Relaxed structures from a DFT study of these cases:
- H2 adsorbed on Cu(100), with half a layer of Cl in fourfold hollows (c(2×2))
- the reaction Cl* + H2 → H* + HCl on Cu(100), with half a layer of Cl in fourfold hollows (c(2×2))
- the reaction H2 → H* + H* (on the surface's metal atoms) on Cu(100), with half a layer of Cl in fourfold hollows (c(2×2))

They can include metastable forms and reference structures, such as a clean host or a free molecule. Learned potentials proposed many of the starting structures, and made any amorphous part.

A slab (Cl8Cu64H2), relaxed in r2SCAN+rVV10 with the first 32 atoms held:
74
Lattice="10.07 0 0 0 10.07 0 0 0 22.5" pbc="T T F"
Cu 1.259 1.259 6
Cu 3.776 1.259 6
Cu 6.294 1.259 6
Cu 8.811 1.259 6
Cu 1.259 3.776 6
Cu 3.776 3.776 6
Cu 6.294 3.776 6
Cu 8.811 3.776 6
Cu 1.259 6.294 6
Cu 3.776 6.294 6
Cu 6.294 6.294 6
Cu 8.811 6.294 6
Cu 1.259 8.811 6
Cu 3.776 8.811 6
Cu 6.294 8.811 6
Cu 8.811 8.811 6
Cu 0 0 7.78
Cu 2.518 0 7.78
Cu 5.035 0 7.78
Cu 7.552 0 7.78
Cu 0 2.518 7.78
Cu 2.518 2.518 7.78
Cu 5.035 2.518 7.78
Cu 7.552 2.518 7.78
Cu 0 5.035 7.78
Cu 2.518 5.035 7.78
Cu 5.035 5.035 7.78
Cu 7.552 5.035 7.78
Cu 0 7.552 7.78
Cu 2.518 7.552 7.78
Cu 5.035 7.552 7.78
Cu 7.552 7.552 7.78
Cu 1.259 1.259 9.579
Cu 3.777 1.258 9.571
Cu 6.294 1.259 9.58
Cu 8.811 1.259 9.571
Cu 1.259 3.777 9.571
Cu 3.777 3.776 9.579
Cu 6.294 3.776 9.571
Cu 8.812 3.777 9.58
Cu 1.259 6.294 9.581
Cu 3.776 6.293 9.572
Cu 6.294 6.294 9.58
Cu 8.811 6.294 9.571
Cu 1.259 8.811 9.571
Cu 3.776 8.81 9.58
Cu 6.293 8.812 9.571
Cu 8.81 8.812 9.58
Cu 0.001 0.001 11.363
Cu 2.517 0 11.364
Cu 5.034 0 11.363
Cu 7.553 0 11.365
Cu 0 2.518 11.363
Cu 2.518 2.516 11.362
Cu 5.035 2.517 11.363
Cu 7.552 2.518 11.364
Cu 0.001 5.036 11.364
Cu 2.519 5.033 11.364
Cu 5.037 5.034 11.363
Cu 7.553 5.035 11.364
Cu 2.515 7.552 11.365
Cu 5.034 7.552 11.364
Cu 7.551 7.552 11.364
Cu 10.069 7.555 11.364
Cl 1.258 1.264 13.017
Cl 6.294 1.258 13.016
Cl 3.779 3.776 13.017
Cl 8.809 3.776 13.017
Cl 1.259 6.289 13.017
Cl 6.294 6.295 13.016
Cl 3.778 8.813 13.014
Cl 8.809 8.811 13.014
H 1.185 8.469 15.437
H 1.35 9.193 15.429

A slab (Cl8Cu64H2), relaxed in r2SCAN+rVV10 with the first 32 atoms held:
74
Lattice="10.07 0 0 0 10.07 0 0 0 22.5" pbc="T T F"
Cu 1.259 1.259 6
Cu 3.776 1.259 6
Cu 6.294 1.259 6
Cu 8.811 1.259 6
Cu 1.259 3.776 6
Cu 3.776 3.776 6
Cu 6.294 3.776 6
Cu 8.811 3.776 6
Cu 1.259 6.294 6
Cu 3.776 6.294 6
Cu 6.294 6.294 6
Cu 8.811 6.294 6
Cu 1.259 8.811 6
Cu 3.776 8.811 6
Cu 6.294 8.811 6
Cu 8.811 8.811 6
Cu 0 0 7.78
Cu 2.518 0 7.78
Cu 5.035 0 7.78
Cu 7.552 0 7.78
Cu 0 2.518 7.78
Cu 2.518 2.518 7.78
Cu 5.035 2.518 7.78
Cu 7.552 2.518 7.78
Cu 0 5.035 7.78
Cu 2.518 5.035 7.78
Cu 5.035 5.035 7.78
Cu 7.552 5.035 7.78
Cu 0 7.552 7.78
Cu 2.518 7.552 7.78
Cu 5.035 7.552 7.78
Cu 7.552 7.552 7.78
Cu 1.259 1.259 9.58
Cu 3.776 1.26 9.571
Cu 6.293 1.259 9.58
Cu 8.811 1.259 9.57
Cu 1.259 3.776 9.571
Cu 3.776 3.777 9.58
Cu 6.294 3.776 9.571
Cu 8.811 3.776 9.58
Cu 1.259 6.293 9.58
Cu 3.777 6.294 9.572
Cu 6.294 6.294 9.58
Cu 8.811 6.294 9.571
Cu 1.259 8.811 9.571
Cu 3.776 8.811 9.58
Cu 6.293 8.811 9.571
Cu 8.812 8.811 9.579
Cu 0 0 11.363
Cu 2.518 -0.001 11.362
Cu 5.035 0 11.363
Cu 7.553 0 11.362
Cu -0.001 2.518 11.363
Cu 2.517 2.518 11.364
Cu 5.035 2.518 11.364
Cu 7.552 2.517 11.364
Cu 0 5.034 11.363
Cu 2.518 5.036 11.364
Cu 5.035 5.035 11.365
Cu 7.553 5.035 11.364
Cu -0.001 7.553 11.362
Cu 2.518 7.553 11.364
Cu 5.035 7.552 11.364
Cu 7.553 7.552 11.363
Cl 1.258 1.259 13.015
Cl 6.294 1.259 13.015
Cl 3.776 3.774 13.016
Cl 8.811 3.776 13.016
Cl 1.255 6.294 13.014
Cl 6.296 6.293 13.016
Cl 3.776 8.815 13.014
Cl 8.811 8.812 13.015
H 3.359 6.578 15.448
H 3.989 6.186 15.469

A slab (Cl8Cu64H2), relaxed in r2SCAN+rVV10 with the first 32 atoms held:
74
Lattice="10.07 0 0 0 10.07 0 0 0 22.5" pbc="T T F"
Cu 1.259 1.259 6
Cu 3.776 1.259 6
Cu 6.294 1.259 6
Cu 8.811 1.259 6
Cu 1.259 3.776 6
Cu 3.776 3.776 6
Cu 6.294 3.776 6
Cu 8.811 3.776 6
Cu 1.259 6.294 6
Cu 3.776 6.294 6
Cu 6.294 6.294 6
Cu 8.811 6.294 6
Cu 1.259 8.811 6
Cu 3.776 8.811 6
Cu 6.294 8.811 6
Cu 8.811 8.811 6
Cu 0 0 7.78
Cu 2.518 0 7.78
Cu 5.035 0 7.78
Cu 7.552 0 7.78
Cu 0 2.518 7.78
Cu 2.518 2.518 7.78
Cu 5.035 2.518 7.78
Cu 7.552 2.518 7.78
Cu 0 5.035 7.78
Cu 2.518 5.035 7.78
Cu 5.035 5.035 7.78
Cu 7.552 5.035 7.78
Cu 0 7.552 7.78
Cu 2.518 7.552 7.78
Cu 5.035 7.552 7.78
Cu 7.552 7.552 7.78
Cu 1.259 1.259 9.579
Cu 3.776 1.259 9.571
Cu 6.294 1.259 9.58
Cu 8.811 1.259 9.571
Cu 1.259 3.777 9.571
Cu 3.776 3.776 9.58
Cu 6.294 3.776 9.571
Cu 8.812 3.776 9.58
Cu 1.259 6.294 9.58
Cu 3.776 6.293 9.571
Cu 6.294 6.294 9.58
Cu 8.811 6.294 9.571
Cu 1.259 8.811 9.57
Cu 3.776 8.811 9.58
Cu 6.293 8.811 9.571
Cu 8.811 8.812 9.579
Cu 0 0 11.362
Cu 2.518 0 11.363
Cu 5.035 0 11.363
Cu 7.553 0 11.364
Cu 0 2.518 11.364
Cu 2.517 2.518 11.364
Cu 5.035 2.517 11.363
Cu 7.552 2.518 11.363
Cu 0.001 5.035 11.365
Cu 2.518 5.034 11.364
Cu 5.036 5.035 11.363
Cu 7.553 5.035 11.363
Cu 2.517 7.552 11.363
Cu 5.034 7.552 11.364
Cu 7.551 7.553 11.363
Cu 10.069 7.553 11.362
Cl 1.258 1.256 13.014
Cl 6.294 1.257 13.016
Cl 3.78 3.776 13.016
Cl 8.807 3.776 13.014
Cl 1.259 6.296 13.016
Cl 6.293 6.295 13.016
Cl 3.776 8.811 13.016
Cl 8.811 8.81 13.015
H 1.513 4.062 15.277
H 1.077 3.561 15.607

A slab (Cl8Cu64H2), relaxed in r2SCAN+rVV10 with the first 32 atoms held:
74
Lattice="10.07 0 0 0 10.07 0 0 0 22.5" pbc="T T F"
Cu 1.259 1.259 6
Cu 3.776 1.259 6
Cu 6.294 1.259 6
Cu 8.811 1.259 6
Cu 1.259 3.776 6
Cu 3.776 3.776 6
Cu 6.294 3.776 6
Cu 8.811 3.776 6
Cu 1.259 6.294 6
Cu 3.776 6.294 6
Cu 6.294 6.294 6
Cu 8.811 6.294 6
Cu 1.259 8.811 6
Cu 3.776 8.811 6
Cu 6.294 8.811 6
Cu 8.811 8.811 6
Cu 0 0 7.78
Cu 2.518 0 7.78
Cu 5.035 0 7.78
Cu 7.552 0 7.78
Cu 0 2.518 7.78
Cu 2.518 2.518 7.78
Cu 5.035 2.518 7.78
Cu 7.552 2.518 7.78
Cu 0 5.035 7.78
Cu 2.518 5.035 7.78
Cu 5.035 5.035 7.78
Cu 7.552 5.035 7.78
Cu 0 7.552 7.78
Cu 2.518 7.552 7.78
Cu 5.035 7.552 7.78
Cu 7.552 7.552 7.78
Cu 1.259 1.259 9.579
Cu 3.777 1.259 9.571
Cu 6.294 1.259 9.58
Cu 8.811 1.259 9.57
Cu 1.259 3.777 9.571
Cu 3.777 3.777 9.58
Cu 6.294 3.777 9.571
Cu 8.811 3.777 9.58
Cu 1.259 6.294 9.579
Cu 3.777 6.294 9.571
Cu 6.294 6.294 9.58
Cu 8.811 6.294 9.571
Cu 1.259 8.811 9.57
Cu 3.777 8.811 9.58
Cu 6.294 8.811 9.571
Cu 8.811 8.811 9.579
Cu 0 0 11.363
Cu 2.518 0 11.363
Cu 5.035 0 11.363
Cu 7.553 0 11.363
Cu 0 2.518 11.363
Cu 2.518 2.518 11.363
Cu 5.035 2.518 11.364
Cu 7.553 2.518 11.363
Cu 0 5.036 11.365
Cu 2.518 5.035 11.363
Cu 5.035 5.035 11.364
Cu 7.553 5.036 11.365
Cu 0 7.553 11.363
Cu 2.518 7.553 11.363
Cu 5.035 7.553 11.363
Cu 7.553 7.552 11.364
Cl 1.259 1.259 13.015
Cl 6.294 1.259 13.016
Cl 3.777 3.776 13.016
Cl 8.811 3.772 13.015
Cl 1.262 6.295 13.014
Cl 6.29 6.295 13.014
Cl 3.776 8.813 13.016
Cl 8.812 8.814 13.017
H 8.913 6.565 15.347
H 8.642 5.889 15.492

A slab (Cl8Cu64), relaxed in r2SCAN+rVV10 with the first 32 atoms held:
72
Lattice="10.07 0 0 0 10.07 0 0 0 22.5" pbc="T T F"
Cu 1.259 1.259 6
Cu 3.776 1.259 6
Cu 6.294 1.259 6
Cu 8.811 1.259 6
Cu 1.259 3.776 6
Cu 3.776 3.776 6
Cu 6.294 3.776 6
Cu 8.811 3.776 6
Cu 1.259 6.294 6
Cu 3.776 6.294 6
Cu 6.294 6.294 6
Cu 8.811 6.294 6
Cu 1.259 8.811 6
Cu 3.776 8.811 6
Cu 6.294 8.811 6
Cu 8.811 8.811 6
Cu 0 0 7.78
Cu 2.518 0 7.78
Cu 5.035 0 7.78
Cu 7.552 0 7.78
Cu 0 2.518 7.78
Cu 2.518 2.518 7.78
Cu 5.035 2.518 7.78
Cu 7.552 2.518 7.78
Cu 0 5.035 7.78
Cu 2.518 5.035 7.78
Cu 5.035 5.035 7.78
Cu 7.552 5.035 7.78
Cu 0 7.552 7.78
Cu 2.518 7.552 7.78
Cu 5.035 7.552 7.78
Cu 7.552 7.552 7.78
Cu 1.259 1.259 9.579
Cu 3.777 1.258 9.57
Cu 6.294 1.259 9.58
Cu 8.811 1.259 9.571
Cu 1.259 3.777 9.571
Cu 3.777 3.776 9.579
Cu 6.294 3.776 9.571
Cu 8.812 3.777 9.58
Cu 1.259 6.294 9.581
Cu 3.776 6.293 9.571
Cu 6.294 6.294 9.58
Cu 8.811 6.294 9.571
Cu 1.258 8.811 9.57
Cu 3.776 8.81 9.58
Cu 6.293 8.812 9.571
Cu 8.81 8.812 9.58
Cu 0 0 11.361
Cu 2.517 0 11.363
Cu 5.034 0 11.363
Cu 7.552 0.001 11.365
Cu 0.001 2.517 11.363
Cu 2.518 2.516 11.362
Cu 5.035 2.517 11.363
Cu 7.552 2.518 11.363
Cu 0.002 5.036 11.364
Cu 2.519 5.033 11.364
Cu 5.037 5.034 11.363
Cu 7.554 5.035 11.363
Cu 2.516 7.552 11.364
Cu 5.034 7.552 11.364
Cu 7.55 7.553 11.363
Cu 10.069 7.554 11.363
Cl 1.257 1.259 13.015
Cl 6.295 1.256 13.014
Cl 3.778 3.775 13.015
Cl 8.809 3.775 13.015
Cl 1.259 6.291 13.015
Cl 6.294 6.295 13.015
Cl 3.774 8.812 13.014
Cl 8.813 8.81 13.014

A slab (Cl7Cu64H), relaxed in r2SCAN+rVV10 with the first 32 atoms held:
72
Lattice="10.07 0 0 0 10.07 0 0 0 22.5" pbc="T T F"
Cu 1.259 1.259 6
Cu 3.776 1.259 6
Cu 6.294 1.259 6
Cu 8.811 1.259 6
Cu 1.259 3.776 6
Cu 3.776 3.776 6
Cu 6.294 3.776 6
Cu 8.811 3.776 6
Cu 1.259 6.294 6
Cu 3.776 6.294 6
Cu 6.294 6.294 6
Cu 8.811 6.294 6
Cu 1.259 8.811 6
Cu 3.776 8.811 6
Cu 6.294 8.811 6
Cu 8.811 8.811 6
Cu 0 0 7.78
Cu 2.518 0 7.78
Cu 5.035 0 7.78
Cu 7.552 0 7.78
Cu 0 2.518 7.78
Cu 2.518 2.518 7.78
Cu 5.035 2.518 7.78
Cu 7.552 2.518 7.78
Cu 0 5.035 7.78
Cu 2.518 5.035 7.78
Cu 5.035 5.035 7.78
Cu 7.552 5.035 7.78
Cu 0 7.552 7.78
Cu 2.518 7.552 7.78
Cu 5.035 7.552 7.78
Cu 7.552 7.552 7.78
Cu 1.258 1.259 9.574
Cu 3.779 1.257 9.579
Cu 6.294 1.259 9.587
Cu 8.808 1.259 9.58
Cu 1.259 3.781 9.58
Cu 3.776 3.775 9.583
Cu 6.296 3.762 9.56
Cu 8.813 3.776 9.584
Cu 1.259 6.295 9.591
Cu 3.762 6.292 9.561
Cu 6.294 6.294 9.566
Cu 8.828 6.294 9.561
Cu 1.259 8.809 9.58
Cu 3.773 8.81 9.582
Cu 6.292 8.827 9.559
Cu 8.809 8.812 9.583
Cu 2.52 2.516 11.364
Cu 5.031 2.526 11.37
Cu 7.554 2.528 11.37
Cu 10.068 2.519 11.366
Cu 2.533 5.028 11.375
Cu 10.064 5.033 11.374
Cu 5.072 5.067 11.357
Cu 7.523 5.069 11.357
Cu 5.066 7.52 11.355
Cu 7.515 7.522 11.355
Cu 2.526 7.554 11.371
Cu 10.057 7.558 11.371
Cu 2.519 10.068 11.371
Cu 5.03 10.058 11.367
Cu 7.552 10.06 11.374
Cu 10.066 10.068 11.366
H 6.298 6.299 11.98
Cl 1.257 1.266 13.026
Cl 6.293 1.251 13.016
Cl 3.893 3.886 13.035
Cl 8.697 3.883 13.033
Cl 1.257 6.288 13.015
Cl 3.878 8.697 13.031
Cl 8.707 8.701 13.035

A slab (Cl8Cu64), relaxed in r2SCAN+rVV10 with the first 32 atoms held:
72
Lattice="10.07 0 0 0 10.07 0 0 0 25" pbc="T T F"
Cu 1.259 1.259 6
Cu 3.776 1.259 6
Cu 6.294 1.259 6
Cu 8.811 1.259 6
Cu 1.259 3.776 6
Cu 3.776 3.776 6
Cu 6.294 3.776 6
Cu 8.811 3.776 6
Cu 1.259 6.294 6
Cu 3.776 6.294 6
Cu 6.294 6.294 6
Cu 8.811 6.294 6
Cu 1.259 8.811 6
Cu 3.776 8.811 6
Cu 6.294 8.811 6
Cu 8.811 8.811 6
Cu 0 0 7.78
Cu 2.518 0 7.78
Cu 5.035 0 7.78
Cu 7.552 0 7.78
Cu 0 2.518 7.78
Cu 2.518 2.518 7.78
Cu 5.035 2.518 7.78
Cu 7.552 2.518 7.78
Cu 0 5.035 7.78
Cu 2.518 5.035 7.78
Cu 5.035 5.035 7.78
Cu 7.552 5.035 7.78
Cu 0 7.552 7.78
Cu 2.518 7.552 7.78
Cu 5.035 7.552 7.78
Cu 7.552 7.552 7.78
Cu 1.259 1.26 9.579
Cu 3.777 1.256 9.571
Cu 6.295 1.259 9.582
Cu 8.81 1.258 9.572
Cu 1.259 3.778 9.571
Cu 3.776 3.775 9.579
Cu 6.294 3.776 9.571
Cu 8.813 3.776 9.581
Cu 1.259 6.295 9.58
Cu 3.775 6.293 9.572
Cu 6.293 6.295 9.579
Cu 8.811 6.294 9.572
Cu 1.258 8.812 9.571
Cu 3.775 8.809 9.58
Cu 6.293 8.813 9.572
Cu 8.808 8.812 9.581
Cu 0.003 0 11.362
Cu 2.517 0.001 11.366
Cu 5.033 -0.001 11.366
Cu 7.552 0 11.373
Cu 0.003 2.516 11.364
Cu 2.518 2.513 11.36
Cu 5.034 2.518 11.363
Cu 7.553 2.519 11.364
Cu 0.003 5.037 11.365
Cu 2.519 5.031 11.366
Cu 5.037 5.035 11.361
Cu 7.553 5.037 11.363
Cu 2.514 7.549 11.364
Cu 5.033 7.55 11.365
Cu 7.547 7.553 11.365
Cu 10.068 7.555 11.363
Cl 1.259 1.264 13.019
Cl 6.296 1.255 13.021
Cl 3.779 3.777 13.012
Cl 8.808 3.782 13.011
Cl 1.257 6.289 13.021
Cl 6.292 6.298 13.02
Cl 3.772 8.805 13.02
Cl 8.817 8.808 13.018

A slab (Cl8Cu64H2), relaxed in r2SCAN+rVV10 with the first 32 atoms held:
74
Lattice="10.07 0 0 0 10.07 0 0 0 25" pbc="T T F"
Cu 1.259 1.259 6
Cu 3.776 1.259 6
Cu 6.294 1.259 6
Cu 8.811 1.259 6
Cu 1.259 3.776 6
Cu 3.776 3.776 6
Cu 6.294 3.776 6
Cu 8.811 3.776 6
Cu 1.259 6.294 6
Cu 3.776 6.294 6
Cu 6.294 6.294 6
Cu 8.811 6.294 6
Cu 1.259 8.811 6
Cu 3.776 8.811 6
Cu 6.294 8.811 6
Cu 8.811 8.811 6
Cu 0 0 7.78
Cu 2.518 0 7.78
Cu 5.035 0 7.78
Cu 7.552 0 7.78
Cu 0 2.518 7.78
Cu 2.518 2.518 7.78
Cu 5.035 2.518 7.78
Cu 7.552 2.518 7.78
Cu 0 5.035 7.78
Cu 2.518 5.035 7.78
Cu 5.035 5.035 7.78
Cu 7.552 5.035 7.78
Cu 0 7.552 7.78
Cu 2.518 7.552 7.78
Cu 5.035 7.552 7.78
Cu 7.552 7.552 7.78
Cu 1.261 1.256 9.572
Cu 3.779 1.257 9.571
Cu 6.295 1.274 9.568
Cu 8.809 1.257 9.569
Cu 1.262 3.778 9.569
Cu 3.776 3.759 9.567
Cu 6.296 3.777 9.572
Cu 8.81 3.778 9.573
Cu 1.242 6.292 9.569
Cu 3.785 6.3 9.569
Cu 6.313 6.275 9.567
Cu 8.812 6.295 9.573
Cu 1.261 8.809 9.571
Cu 3.758 8.829 9.567
Cu 6.285 8.804 9.569
Cu 8.827 8.812 9.568
H 3.792 6.308 11.342
H 6.283 8.794 11.34
Cu 0.004 0.002 11.36
Cu 2.514 0.002 11.37
Cu 5.007 0.029 11.388
Cu 7.579 0.025 11.389
Cu 0.002 2.517 11.352
Cu 2.519 2.512 11.359
Cu 5.036 2.518 11.363
Cu 7.555 2.52 11.362
Cu 0 5.035 11.363
Cu 2.495 5.005 11.387
Cu 5.064 5.007 11.386
Cu 7.558 5.032 11.371
Cu 7.577 7.526 11.388
Cu 2.488 7.578 11.388
Cu 10.069 7.554 11.364
Cu 5.034 7.552 11.467
Cl 1.25 1.271 13.009
Cl 6.304 1.294 13.036
Cl 3.775 3.738 13.036
Cl 8.824 3.764 13.009
Cl 1.223 6.286 13.036
Cl 8.854 8.818 13.036
Cl 6.348 6.244 13.081
Cl 3.729 8.863 13.08

A slab (Cl8Cu64H2), relaxed in r2SCAN+rVV10 with the first 32 atoms held:
74
Lattice="10.07 0 0 0 10.07 0 0 0 22.5" pbc="T T F"
Cu 1.259 1.259 6
Cu 3.776 1.259 6
Cu 6.294 1.259 6
Cu 8.811 1.259 6
Cu 1.259 3.776 6
Cu 3.776 3.776 6
Cu 6.294 3.776 6
Cu 8.811 3.776 6
Cu 1.259 6.294 6
Cu 3.776 6.294 6
Cu 6.294 6.294 6
Cu 8.811 6.294 6
Cu 1.259 8.811 6
Cu 3.776 8.811 6
Cu 6.294 8.811 6
Cu 8.811 8.811 6
Cu 0 0 7.78
Cu 2.518 0 7.78
Cu 5.035 0 7.78
Cu 7.552 0 7.78
Cu 0 2.518 7.78
Cu 2.518 2.518 7.78
Cu 5.035 2.518 7.78
Cu 7.552 2.518 7.78
Cu 0 5.035 7.78
Cu 2.518 5.035 7.78
Cu 5.035 5.035 7.78
Cu 7.552 5.035 7.78
Cu 0 7.552 7.78
Cu 2.518 7.552 7.78
Cu 5.035 7.552 7.78
Cu 7.552 7.552 7.78
Cu 1.259 1.259 9.579
Cu 3.777 1.258 9.571
Cu 6.294 1.259 9.58
Cu 8.811 1.259 9.571
Cu 1.259 3.777 9.571
Cu 3.776 3.776 9.58
Cu 6.294 3.776 9.571
Cu 8.812 3.776 9.58
Cu 1.259 6.294 9.58
Cu 3.776 6.293 9.572
Cu 6.294 6.294 9.58
Cu 8.811 6.294 9.571
Cu 1.259 8.811 9.571
Cu 3.776 8.81 9.58
Cu 6.293 8.812 9.571
Cu 8.81 8.812 9.58
Cu 0.001 0.001 11.362
Cu 2.517 0 11.363
Cu 5.034 0 11.363
Cu 7.552 0 11.366
Cu 0.001 2.517 11.363
Cu 2.518 2.516 11.362
Cu 5.035 2.517 11.363
Cu 7.552 2.518 11.363
Cu 0.001 5.036 11.364
Cu 2.519 5.034 11.365
Cu 5.036 5.034 11.363
Cu 7.554 5.035 11.363
Cu 2.516 7.552 11.364
Cu 5.034 7.552 11.364
Cu 7.551 7.553 11.363
Cu 10.069 7.554 11.363
Cl 1.258 1.26 13.015
Cl 6.294 1.257 13.015
Cl 3.778 3.775 13.016
Cl 8.81 3.776 13.016
Cl 1.258 6.292 13.015
Cl 6.294 6.295 13.015
Cl 3.775 8.812 13.015
Cl 8.814 8.81 13.015
H 6.306 8.842 18.275
H 6.965 8.518 18.376
